Relaxed structures: amorphous SiO2/HfO2 with an oxide layer of 75% C and 25% Sc

Each slab has the added oxide between SiO2 below and HfO2 above. Learned potentials melted, quenched and relaxed it. DFT then relaxed only its middle, for up to 12 steps.

A slab (C6Hf24O111Sc2Si24), relaxed in r2SCAN:
167
Lattice="10.5 0 0 0 10.5 0 0 0 30" pbc="T T F"
O 3.56 4.599 5.23
O 1.228 3.155 5.433
O 6.222 5.467 5.485
O 5.62 2.829 5.557
O 1.014 5.761 5.583
O 0.452 0.403 5.828
O 6.392 0.08 5.941
Si 5.069 4.354 5.877
Si 2.032 4.522 5.882
O 8.871 6.285 5.898
O 6.923 8.059 6.006
O 0.21 8.219 6.088
Si 7.275 6.494 6.239
Si 0.953 1.858 6.394
Si 10.4 6.647 6.385
Si 6.131 1.59 6.509
Si 7.186 9.444 6.82
Si 10.399 9.663 6.761
O 8.786 9.761 6.931
O 2.431 1.623 7.004
O 7.603 1.926 7.068
O 10.278 2.245 7.448
O 4.848 4.446 7.484
O 2.263 4.556 7.494
O 5.017 1.381 7.662
O 8.531 4.134 7.824
O 7.056 6.276 7.831
Si 8.781 2.547 7.956
O 0.083 6.417 7.995
Si 3.51 1.493 8.196
O 0.661 9.747 8.206
O 6.623 9.384 8.356
Si 3.548 4.322 8.453
Si 7.683 5.137 8.762
O 3.064 0.186 9.005
O 3.448 2.837 9.1
Si 1.65 10.049 9.45
O 8.614 2.049 9.481
Si 10.326 6.023 9.531
O 6.58 4.395 9.648
O 3.609 5.43 9.602
O 8.751 5.795 9.757
O 0.591 4.673 10.044
Si 6.448 9.325 9.989
O 2.239 8.737 10.224
O 0.874 0.606 10.388
O 4.879 9.161 10.442
O 7 0.246 10.59
O 0.171 7.207 10.579
O 7.198 8.02 10.604
Si 7.955 1.532 10.876
Si 3.566 8.529 11.124
Si 3.753 5.367 11.216
Si 6.532 4.269 11.272
O 7.168 2.794 11.581
Si 0.924 4.362 11.624
O 4.971 4.413 11.644
O 3.857 6.971 11.588
O 9.201 1.069 11.822
Si 0.326 1.207 11.794
O 0.644 2.801 11.947
O 2.469 4.704 11.886
O 7.253 5.555 11.937
Si 7.348 7.205 12.041
Si 10.376 7.076 12.182
O 0.094 5.469 12.517
O 8.867 7.473 12.562
O 3.213 9.159 12.622
O 1.044 0.297 12.93
O 0.829 8.123 12.935
O 6.278 7.769 13.062
Si 1.718 9.394 13.418
Sc 4.514 7.731 13.899
O 7.117 0.217 14.011
O 4.161 1.029 14.223
O 4.53 5.709 14.21
O 8.871 3.627 14.295
C 8.182 0.196 14.475
C 3.31 5.559 14.641
C 8.972 4.693 14.707
O 2.685 6.771 14.746
O 9.253 0.204 14.93
O 2.741 4.512 14.873
O 2.035 9.376 14.973
O 9.065 5.78 15.13
C 4.006 0.907 15.357
O 4.687 8.671 15.59
O 3.842 0.84 16.509
Hf 2.302 7.992 16.469
O 7.639 8.73 16.491
O 0.526 3.791 16.58
O 0.372 7.583 16.597
O 7.475 2.026 16.701
Hf 8.9 7.353 16.836
C 1.596 3.987 16.979
Hf 5.759 8.05 17.11
O 7.148 6.252 17.205
O 3.931 6.829 17.201
O 2.63 4.154 17.488
C 8.101 1.767 17.627
O 2.548 9.144 18.182
O 5.443 9.535 18.415
O 8.777 1.506 18.555
O 2.151 1.423 18.725
Hf 3.831 0.321 18.814
O 5.192 1.778 18.804
O 8.865 7.296 18.828
Sc 3.975 5.841 18.909
O 1.909 6.581 18.969
O 5.57 7.166 19.101
Hf 7.256 5.841 19.194
O 8.38 4.259 19.387
O 5.615 4.634 19.432
Hf 2.064 8.412 20.064
O 0.391 3.924 20.166
O 3.099 4.122 20.156
O 0.305 9.315 20.162
Hf 1.845 2.402 20.331
Hf 5.279 2.895 20.349
Hf 5.732 8.653 20.425
O 3.789 9.524 20.447
O 7.464 9.549 20.415
Hf 9.003 2.799 20.492
Hf 9.106 8.408 20.5
Hf 1.578 5.46 20.558
O 3.676 1.651 20.945
O 7.132 2.125 20.91
O 3.38 6.803 20.91
O 0.07 1.575 20.965
O 0.167 6.846 21.015
O 7.259 6.968 20.953
O 1.89 2.962 22.581
O 5.393 2.966 22.578
O 8.884 2.969 22.582
O 1.906 8.212 22.574
O 5.4 8.215 22.574
O 8.892 8.216 22.58
O 1.895 0.436 22.77
O 5.399 0.44 22.768
O 8.897 0.439 22.772
O 1.899 5.684 22.773
O 5.399 5.687 22.776
O 8.898 5.69 22.783
Hf 0.146 1.552 23.063
Hf 3.647 1.554 23.058
Hf 7.147 1.558 23.061
Hf 0.151 6.8 23.063
Hf 3.65 6.803 23.06
Hf 7.147 6.806 23.066
Hf 1.896 4.216 24.166
Hf 5.395 4.216 24.166
Hf 8.894 4.217 24.17
Hf 1.901 9.465 24.158
Hf 5.399 9.468 24.158
Hf 8.898 9.469 24.163
O 0.14 2.92 24.536
O 3.645 2.923 24.533
O 7.139 2.924 24.538
O 0.155 8.171 24.53
O 3.654 8.173 24.531
O 7.144 8.175 24.538
O 0.148 0.112 24.589
O 3.648 0.116 24.583
O 7.15 0.118 24.586
O 0.15 5.362 24.596
O 3.644 5.366 24.591
O 7.145 5.367 24.595

A slab (C6Hf24O111Sc2Si24), relaxed in r2SCAN:
167
Lattice="10.5 0 0 0 10.5 0 0 0 30" pbc="T T F"
O 8.038 7.598 5.266
O 9.515 9.741 5.289
O 1.297 8.131 5.352
O 1.598 0.231 5.516
O 1.614 5.299 5.469
O 8.597 4.931 5.652
O 6.602 9.758 5.745
O 2.584 2.646 5.766
Si 0.568 9.525 5.849
Si 8.099 9.102 5.896
O 4.185 0.449 6.227
Si 8.619 6.443 6.23
Si 1.216 6.733 6.192
Si 2.69 1.112 6.349
O 0.085 3.268 6.264
Si 1.607 3.85 6.274
O 10.165 6.702 6.632
Si 9.147 3.828 6.728
O 7.977 2.748 6.893
Si 5.559 10.349 6.885
O 2.138 6.81 7.528
O 8.351 9.051 7.508
O 0.426 9.484 7.476
O 6.371 1.012 7.632
O 7.773 6.522 7.603
O 2.039 4.202 7.792
O 2.243 1.185 7.918
O 9.152 0.88 8.093
Si 7.746 1.691 8.089
O 5.19 9.317 8.117
O 9.245 4.48 8.236
Si 9.56 9.828 8.263
Si 2.451 5.575 8.54
Si 8.066 5.465 8.783
O 4.051 5.562 8.786
O 6.657 4.666 8.863
Si 2.606 1.119 9.479
O 4.141 0.664 9.65
Si 5.301 5.032 9.646
O 7.513 2.053 9.659
Si 4.976 9.771 9.679
O 9.688 9.445 9.803
O 1.534 5.681 9.866
O 8.534 6.173 10.137
O 2.357 2.525 10.251
O 1.766 10.497 10.304
O 6.335 10.255 10.437
O 4.894 3.703 10.454
O 4.232 8.576 10.495
O 5.712 6.19 10.692
Si 7.119 1.108 10.929
Si 9.371 9.663 11.373
Si 1.373 5.745 11.476
O 8.456 0.48 11.619
Si 8.819 6.696 11.638
O 8.678 8.287 11.817
Si 2.339 2.771 11.867
O 2.499 6.854 11.897
Si 3.638 8.035 11.931
Si 1.679 10.383 11.932
O 6.317 2.075 11.969
Si 5.208 3.268 11.986
O 10.353 6.175 11.951
O 1.651 4.242 12.094
O 0.227 9.764 12.247
Si 5.943 6.148 12.296
O 1.662 1.42 12.511
O 2.857 9.383 12.505
O 3.804 2.73 12.551
O 7.558 6.229 12.582
O 5.577 4.634 12.809
O 4.913 7.361 12.767
O 9.053 3.334 13.38
C 9.752 3.948 14.052
O 10.466 4.608 14.697
O 9.338 8.096 14.886
C 8.19 8.099 15.078
O 5.791 2.383 15.178
O 7.036 8.102 15.223
C 6.358 3.335 15.539
O 1.889 9.092 15.84
O 6.904 4.308 15.871
C 0.994 9.812 15.937
O 0.099 0.052 16.008
O 4.285 7.533 16.446
O 9.593 2.648 16.581
O 1.847 3.58 16.938
C 4.711 8.517 16.856
O 9.207 5.985 16.952
Hf 0.028 4.215 17.127
O 5.102 9.555 17.247
O 8.297 9.797 17.526
Hf 9.192 1.073 17.771
O 0.684 6.406 17.795
C 9.894 6.63 17.808
O 7.396 1.843 17.978
O 0.98 1.329 18.542
Hf 2.557 2.584 18.52
O 9.348 7.353 18.71
O 4.351 1.691 18.794
O 6.221 7.601 18.762
Hf 6.943 9.424 18.876
O 10.386 4.253 19.148
O 7.709 4.346 19.276
O 2.628 4.367 19.426
O 5.232 4.386 19.358
Hf 6.427 2.658 19.463
O 9.345 0.809 19.728
Sc 1.319 5.846 19.783
Hf 6.57 5.967 19.818
O 6.276 0.515 20.078
O 1.09 7.847 20.149
O 2.43 10.091 20.42
O 8.007 9.055 20.485
Hf 0.786 0.907 20.563
O 2.516 2.107 20.609
Hf 4.144 0.78 20.685
Hf 9.122 4.189 20.77
Hf 9.61 7.801 20.774
Hf 3.967 4.438 20.923
O 7.783 2.567 21.003
O 8.18 6.194 20.954
O 2.961 6.318 20.954
Sc 8.083 0.593 21.296
Hf 2.744 8.247 21.322
O 5.01 2.602 21.354
O 10.41 2.581 21.417
O 0.013 5.877 21.353
O 5.352 5.882 21.396
O 4.569 9.389 21.417
O 10.344 9.665 21.463
O 1.45 0.799 23.008
O 6.701 0.799 23.012
O 1.448 4.299 23.01
O 6.7 4.298 23.014
O 1.45 7.799 23.007
O 6.702 7.798 23.013
O 4.172 0.799 23.205
O 9.422 0.799 23.201
O 4.17 4.297 23.204
O 9.42 4.299 23.205
O 4.174 7.798 23.204
O 9.421 7.799 23.204
Hf 5.288 2.549 23.497
Hf 0.036 2.55 23.491
Hf 5.287 6.047 23.495
Hf 0.036 6.05 23.491
Hf 0.037 9.549 23.489
Hf 5.288 9.548 23.494
Hf 2.7 0.797 24.594
Hf 7.953 0.797 24.595
Hf 2.699 4.296 24.595
Hf 7.95 4.298 24.598
Hf 2.701 7.797 24.591
Hf 7.951 7.798 24.597
O 3.847 2.548 25.021
O 9.098 2.547 25.018
O 1.405 2.55 24.966
O 6.657 2.55 24.972
O 3.845 6.046 25.017
O 6.655 6.05 24.971
O 9.098 6.049 25.019
O 1.404 6.053 24.965
O 3.847 9.547 25.017
O 9.099 9.549 25.017
O 1.406 9.552 24.964
O 6.656 9.551 24.97

A slab (C6Hf24O111Sc2Si24), relaxed in r2SCAN:
167
Lattice="10.5 0 0 0 10.5 0 0 0 30" pbc="T T F"
O 3.55 8.438 5.237
O 6.117 7.909 5.298
O 0.806 8.001 5.431
O 8.722 7.001 5.469
O 2.307 5.9 5.678
O 5.354 0.035 5.896
O 6.654 5.325 5.939
Si 2.321 7.546 5.859
Si 4.986 8.916 5.923
Si 7.18 6.887 6.029
O 6.625 2.439 6.3
Si 10.06 7.42 6.335
Si 6.469 0.862 6.821
O 7.717 10.283 6.764
O 0.992 3.598 6.872
Si 6.401 3.985 6.882
Si 1.484 5.181 6.926
O 0.138 6.085 7.096
O 9.618 8.591 7.387
O 4.889 4.062 7.451
O 7.299 7.582 7.514
O 2.421 7.739 7.474
O 4.834 8.659 7.53
Si 8.091 9.01 7.752
O 7.447 4.266 8.081
Si 1.266 2.675 8.207
O 2.571 5.163 8.152
O 0.709 1.144 8.319
Si 3.432 8.661 8.324
O 2.777 10.134 8.316
O 6.251 1.048 8.445
O 2.889 2.609 8.398
Si 3.678 4.028 8.518
Si 1.496 0.025 9.218
O 7.731 9.529 9.25
O 0.603 3.443 9.472
Si 7.45 4.93 9.532
O 0.671 9.184 9.651
Si 6.784 0.259 9.777
O 8.825 5.722 9.816
O 3.662 8.17 9.812
O 6.153 5.862 9.927
O 4.168 4.241 10.035
O 5.409 10.367 10.534
O 2.011 0.643 10.638
O 7.421 3.69 10.583
O 7.64 1.021 10.937
Si 4.965 5.325 10.94
Si 0.62 3.359 11.08
Si 0.465 8.593 11.176
Si 9.437 5.842 11.324
O 9.949 7.361 11.375
Si 3.455 7.914 11.388
O 10.181 2.112 11.568
O 0.159 4.808 11.599
O 3.968 6.407 11.572
O 2.107 3.023 11.687
O 1.899 8.113 11.748
Si 2.386 1.451 11.991
O 10.338 9.838 11.96
Si 7.197 4.121 12.138
Si 4.963 10.385 12.097
O 5.673 4.655 12.238
O 4.336 8.917 12.311
O 3.878 1.066 12.408
O 8.265 5.349 12.383
Si 10.281 0.805 12.577
Si 7.502 1.217 12.564
O 6.257 0.266 13.004
O 7.306 2.774 13.003
O 1.302 1.067 13.215
O 8.865 0.82 13.348
O 2.591 5.634 14.11
O 8.971 7.924 14.162
C 7.865 7.672 14.353
C 2.388 4.567 14.486
O 6.748 7.409 14.463
O 2.816 9.397 14.604
O 2.214 3.443 14.771
C 3.205 8.758 15.496
O 0.089 0.005 15.596
Sc 1.367 1.458 15.64
O 9.837 2.73 15.648
C 8.917 2.096 15.993
O 4.978 4.775 15.983
O 0.844 7.258 16.007
C 6.122 4.639 16.112
O 7.276 4.456 16.163
O 7.98 1.474 16.266
O 3.599 8.093 16.366
O 2.756 0.894 16.657
O 1.594 5.282 16.848
C 1.12 6.449 16.95
O 8.579 8.222 16.916
Hf 10.306 9.089 16.901
O 0.935 6.951 18.164
O 1.336 9.577 18.304
O 1.381 2.702 18.352
O 6.528 6.119 18.42
O 9.441 10.239 18.384
O 6.63 2.73 18.532
O 3.901 2.771 18.492
O 9.113 2.794 18.568
O 3.532 6.265 18.633
O 6.821 9.779 18.578
Hf 2.689 1.03 18.718
Hf 2.668 4.386 18.748
O 9.027 6.099 18.653
Hf 7.696 7.784 18.705
O 3.887 9.73 18.664
Hf 7.807 1.042 18.954
Hf 7.746 4.468 19.001
Hf 2.689 8.083 19.007
Hf 0.018 2.776 19.974
O 1.086 4.662 19.957
Hf 5.223 2.745 20.09
Sc 5.169 6.218 20.084
Hf 10.387 6.329 20.093
Hf 5.341 9.724 20.093
Hf 0.024 9.814 20.083
O 1.167 0.981 20.163
O 6.313 7.94 20.229
O 9.079 8.101 20.331
O 6.403 1.015 20.403
O 6.361 4.476 20.407
O 1.153 8.018 20.366
O 9.12 1.018 20.541
O 3.864 1.068 20.48
O 3.779 4.401 20.48
O 9.122 4.478 20.567
O 3.855 8.052 20.593
O 4.989 2.774 22.195
O 10.238 2.771 22.194
O 4.99 6.263 22.194
O 10.238 6.268 22.193
O 4.992 9.764 22.189
O 10.245 9.766 22.193
O 2.459 2.767 22.384
O 7.71 2.768 22.388
O 2.46 6.266 22.385
O 7.711 6.266 22.39
O 2.465 9.767 22.392
O 7.715 9.765 22.382
Hf 3.576 1.018 22.674
Hf 8.828 1.018 22.67
Hf 3.579 4.517 22.676
Hf 8.828 4.517 22.676
Hf 3.579 8.015 22.672
Hf 8.831 8.016 22.675
Hf 0.99 2.767 23.778
Hf 6.241 2.767 23.78
Hf 0.993 6.266 23.779
Hf 6.242 6.265 23.781
Hf 0.992 9.766 23.781
Hf 6.244 9.764 23.773
O 4.945 1.019 24.145
O 10.193 1.02 24.146
O 4.948 8.017 24.144
O 2.135 1.018 24.203
O 7.386 1.014 24.195
O 2.14 4.514 24.202
O 4.946 4.524 24.154
O 7.39 4.513 24.205
O 10.197 4.524 24.151
O 2.141 8.014 24.201
O 7.391 8.018 24.202
O 10.199 8.019 24.151

A slab (C6Hf24O111Sc2Si24), relaxed in r2SCAN:
167
Lattice="10.5 0 0 0 10.5 0 0 0 30" pbc="T T F"
O 10.174 3.996 5.24
O 0.719 6.55 5.308
O 10.313 9.225 5.401
O 7.575 3.194 5.542
O 9.475 1.37 5.631
O 2.319 4.42 5.619
O 6.128 1.006 5.718
Si 9.132 2.937 5.949
O 4.923 3.544 5.893
Si 0.816 5 5.872
Si 0.765 8.012 6.012
O 2.261 8.677 6.072
Si 6.217 2.586 6.219
O 4.152 6.164 6.161
Si 10.264 0.127 6.285
O 5.412 8.695 6.295
Si 3.755 4.588 6.391
O 3.888 0.28 6.471
O 1.303 0.606 6.501
Si 5.433 10.312 6.612
Si 2.505 10.096 6.874
Si 4.936 7.294 7.037
O 0.504 5.069 7.47
O 6.242 6.45 7.484
O 9.269 3.171 7.553
O 0.287 7.834 7.556
O 9.679 10.195 7.748
O 6.409 2.52 7.845
O 8.171 8.088 7.906
O 3.454 4.271 7.955
O 6.099 10.469 8.095
Si 9.75 4.507 8.338
O 4.032 7.667 8.341
Si 9.619 8.668 8.306
O 8.523 5.543 8.464
Si 7.463 6.754 8.477
O 2.544 9.824 8.466
Si 6.594 1.3 8.906
Si 3.329 8.71 9.351
O 8.105 1.256 9.508
Si 2.989 4.029 9.466
O 1.804 2.914 9.721
O 10.108 4.287 9.866
O 9.923 8.589 9.866
O 7.062 6.929 10.048
O 5.654 1.351 10.215
O 4.303 3.594 10.287
O 2.462 5.346 10.279
O 2.244 8.056 10.339
O 4.514 9.262 10.308
Si 0.528 3.273 10.701
Si 8.682 1.29 11.035
O 10.088 2.055 11.113
Si 9.718 8.931 11.426
Si 7.255 7.153 11.642
O 9.013 10.341 11.593
Si 5.925 1.315 11.816
Si 4.632 3.791 11.849
O 6.007 4.68 11.805
Si 2.156 5.198 11.891
Si 2.017 8.12 11.944
Si 4.823 9.042 11.889
O 7.473 1.801 12.005
O 1.012 4.061 12.029
O 8.623 7.909 11.991
O 5.871 7.828 12.145
O 0.634 8.919 12.206
O 5.565 10.37 12.422
O 4.929 2.369 12.52
O 1.755 6.619 12.492
O 3.488 4.615 12.619
O 3.38 8.739 12.596
O 7.569 5.894 12.68
C 6.699 4.936 12.93
O 2.064 1.377 13.448
O 6.54 4.39 13.985
C 2.773 1.81 14.258
O 8.83 2.427 14.94
C 7.913 1.718 15.003
O 3.492 2.258 15.044
O 7.005 0.991 15.062
O 2.503 6.839 15.399
C 1.298 6.57 15.743
O 0.875 5.366 15.756
O 0.574 7.572 16.15
O 2.449 9.95 16.095
O 5.573 5.664 16.536
O 1.002 2.446 16.713
C 5.488 4.519 16.746
O 5.403 3.393 16.986
Hf 2.829 8.218 16.991
Hf 1.465 0.588 17.342
O 10.361 10.003 17.423
Hf 0.869 4.239 17.491
O 4.683 8.35 17.652
O 9.363 3.591 17.847
Hf 9.813 8.11 17.867
O 2.823 4.142 18.08
O 9.852 6.051 18.081
O 4.341 1.012 18.244
O 2.146 6.678 18.237
O 7.781 2.113 18.287
O 7.864 8.22 18.395
C 8.962 2.564 18.46
Sc 5.946 6.95 18.519
O 2.411 9.455 18.624
Hf 3.898 2.74 19.049
O 2.037 1.765 19.051
O 7.254 5.466 19.133
Hf 4.534 9.832 19.269
O 9.651 1.998 19.41
O 4.676 5.497 19.532
O 0.638 4.433 19.747
O 10.481 8.238 19.666
O 6.332 0.077 19.824
Hf 9.167 5.436 19.814
Hf 2.623 5.591 19.832
O 5.689 2.883 20.136
O 5.737 8.115 20.069
Hf 7.402 1.704 20.322
Hf 7.576 8.87 20.34
Hf 1.589 9.098 20.483
Hf 1.011 2.211 20.602
Sc 6.197 4.75 20.651
O 0.699 0.303 20.809
O 2.971 3.507 20.786
O 8.269 3.716 20.837
O 8.49 0.088 20.946
O 8.505 7.038 20.904
O 2.817 7.276 20.857
O 3.428 10.313 20.853
O 1.911 1.867 22.509
O 7.162 1.87 22.513
O 1.902 5.353 22.512
O 7.152 5.354 22.513
O 1.909 8.857 22.51
O 7.161 8.857 22.511
O 4.436 1.863 22.706
O 9.685 1.859 22.703
O 4.428 5.362 22.712
O 9.679 5.356 22.708
O 4.432 8.858 22.707
O 9.686 8.854 22.7
Hf 3.321 0.112 22.995
Hf 8.572 0.106 22.993
Hf 3.315 3.61 22.998
Hf 8.562 3.606 22.999
Hf 3.315 7.109 22.999
Hf 8.567 7.105 22.996
Hf 0.653 1.858 24.091
Hf 5.904 1.862 24.096
Hf 0.648 5.354 24.095
Hf 5.899 5.359 24.099
Hf 0.652 8.854 24.091
Hf 5.902 8.859 24.093
O 1.943 0.111 24.46
O 4.755 0.11 24.521
O 7.195 0.111 24.46
O 10.004 0.104 24.518
O 1.939 3.608 24.469
O 4.748 3.61 24.527
O 7.189 3.61 24.474
O 9.998 3.606 24.525
O 1.94 7.107 24.466
O 4.75 7.114 24.529
O 7.192 7.107 24.464
O 10 7.107 24.523

A slab (C6Hf24O111Sc2Si24), relaxed in r2SCAN:
167
Lattice="10.5 0 0 0 10.5 0 0 0 30" pbc="T T F"
O 3.506 0.895 5.171
O 6.03 0.002 5.299
O 0.724 1.404 5.322
O 8.492 1.073 5.399
O 3.828 8.836 5.611
Si 4.524 10.298 5.835
Si 2.151 1.126 6.054
Si 7.138 0.727 6.244
Si 9.848 1.529 6.179
O 7.426 4.479 6.228
O 1.508 7.546 6.172
O 4.62 3.964 6.284
O 1.972 4.996 6.381
O 9.909 5.659 6.462
O 9.697 3.078 6.586
Si 2.565 8.672 6.655
O 6.497 2.115 6.815
Si 0.924 6.165 6.846
O 1.912 10.171 6.776
Si 6.124 3.7 6.887
Si 8.919 4.444 6.934
O 2.488 2.455 6.95
Si 3.104 3.962 6.951
O 7.571 10.186 7.428
O 4.598 0.019 7.473
O 9.974 0.565 7.492
O 3.237 8.404 8.129
Si 8.942 10.105 8.31
O 6.092 4.233 8.43
O 3.309 4.565 8.416
O 0.801 6.593 8.415
O 9.435 8.549 8.545
O 8.658 4.427 8.552
Si 4.135 9.627 8.758
Si 10.473 7.587 9.404
Si 7.35 4.204 9.474
O 5.439 9.339 9.642
O 3.221 0.001 9.777
O 8.694 0.236 9.779
Si 3.462 4.277 9.951
O 7.228 2.776 10.232
O 0.802 8.699 10.191
O 3.538 2.729 10.403
O 9.988 6.595 10.626
O 4.779 4.835 10.725
O 2.23 5.013 10.7
O 7.488 5.304 10.66
O 5.428 7.216 10.892
Si 5.816 8.759 11.111
Si 2.625 0.152 11.261
O 1.056 0.459 11.327
O 7.393 8.977 11.258
Si 8.354 10.28 11.293
Si 0.628 9.331 11.709
Si 7.046 2.461 11.815
Si 5.033 5.994 11.807
Si 3.931 2.551 11.992
O 2.402 9.188 12.024
O 7.584 0.979 12.083
O 9.604 9.821 12.149
Si 10.304 6.548 12.232
O 3.467 1.058 12.3
O 5.508 2.624 12.299
Si 2.385 5.088 12.311
Si 7.665 5.18 12.278
O 5.061 9.184 12.464
O 7.881 3.605 12.635
O 3.576 6.269 12.602
O 0.444 7.939 12.714
O 3.084 3.7 12.824
O 0.917 5.46 12.818
O 6.206 5.653 12.869
O 8.879 6.056 12.871
Sc 3.591 8.467 13.496
O 2.65 10.031 14.611
O 7.185 8.825 14.914
O 10.149 3.644 15.063
O 3.998 7.608 15.244
C 7.246 9.959 15.164
O 7.32 0.591 15.428
C 9.033 3.666 15.377
O 4.761 2.605 15.454
O 7.918 3.69 15.715
C 2.229 10.384 15.719
O 1.68 1.001 15.984
O 9.27 6.725 16.317
C 5.131 3.207 16.359
C 9.25 7.778 16.773
O 2.349 9.57 16.812
Hf 3.691 8.018 17.042
O 9.247 8.858 17.236
O 5.507 3.816 17.285
O 2.056 6.701 17.44
O 2.192 4.465 17.517
O 5.357 8.882 17.577
C 1.741 5.568 17.915
Sc 1.653 1.013 18.039
O 0.968 5.481 19.01
O 0.848 2.456 19.071
O 3.127 0.208 19.17
O 3.824 2.69 19.302
O 7.124 5.04 19.317
O 7.533 7.818 19.282
O 0.384 10.451 19.285
O 3.875 5.265 19.442
O 0.329 7.941 19.437
O 3.704 8.064 19.356
O 7.447 10.378 19.405
Hf 5.855 8.971 19.491
Hf 2.215 3.821 19.722
Hf 5.504 4.04 19.658
Hf 9.121 9.033 19.75
Hf 1.987 9.031 19.91
O 5.846 2.337 20.708
Hf 3.828 1.229 20.816
O 9.055 2.297 20.763
Hf 7.465 6.311 20.809
Hf 7.475 1.186 20.937
Hf 0.3 1.373 20.87
Hf 0.29 6.42 20.918
Hf 3.863 6.586 20.944
O 5.668 7.524 20.943
O 5.406 10.303 21.149
O 2.12 2.382 21.23
O 9.102 7.649 21.199
O 2.019 5.066 21.348
O 9.2 5.169 21.323
O 2.075 7.593 21.297
O 5.545 5.045 21.396
O 2.087 10.336 21.413
O 9.197 10.312 21.357
O 0.354 0.98 23.007
O 3.849 0.978 23.011
O 7.353 0.979 23.013
O 0.355 6.229 23.003
O 3.84 6.23 23.004
O 7.345 6.228 23
O 0.355 3.702 23.206
O 3.852 3.702 23.204
O 7.356 3.704 23.201
O 0.348 8.954 23.199
O 3.848 8.953 23.205
O 7.35 8.953 23.196
Hf 2.103 4.82 23.492
Hf 5.602 4.819 23.485
Hf 9.106 4.817 23.488
Hf 2.098 10.07 23.492
Hf 5.6 10.07 23.495
Hf 9.101 10.07 23.491
Hf 0.354 2.231 24.595
Hf 3.854 2.233 24.595
Hf 7.355 2.236 24.595
Hf 0.348 7.484 24.589
Hf 3.846 7.481 24.589
Hf 7.347 7.483 24.584
O 2.101 0.939 24.967
O 5.603 0.94 24.968
O 9.108 0.94 24.965
O 2.105 3.382 25.022
O 5.606 3.382 25.015
O 9.104 3.383 25.022
O 2.099 6.19 24.966
O 5.595 6.19 24.954
O 9.099 6.192 24.955
O 2.095 8.633 25.019
O 5.6 8.63 25.017
O 9.096 8.632 25.016
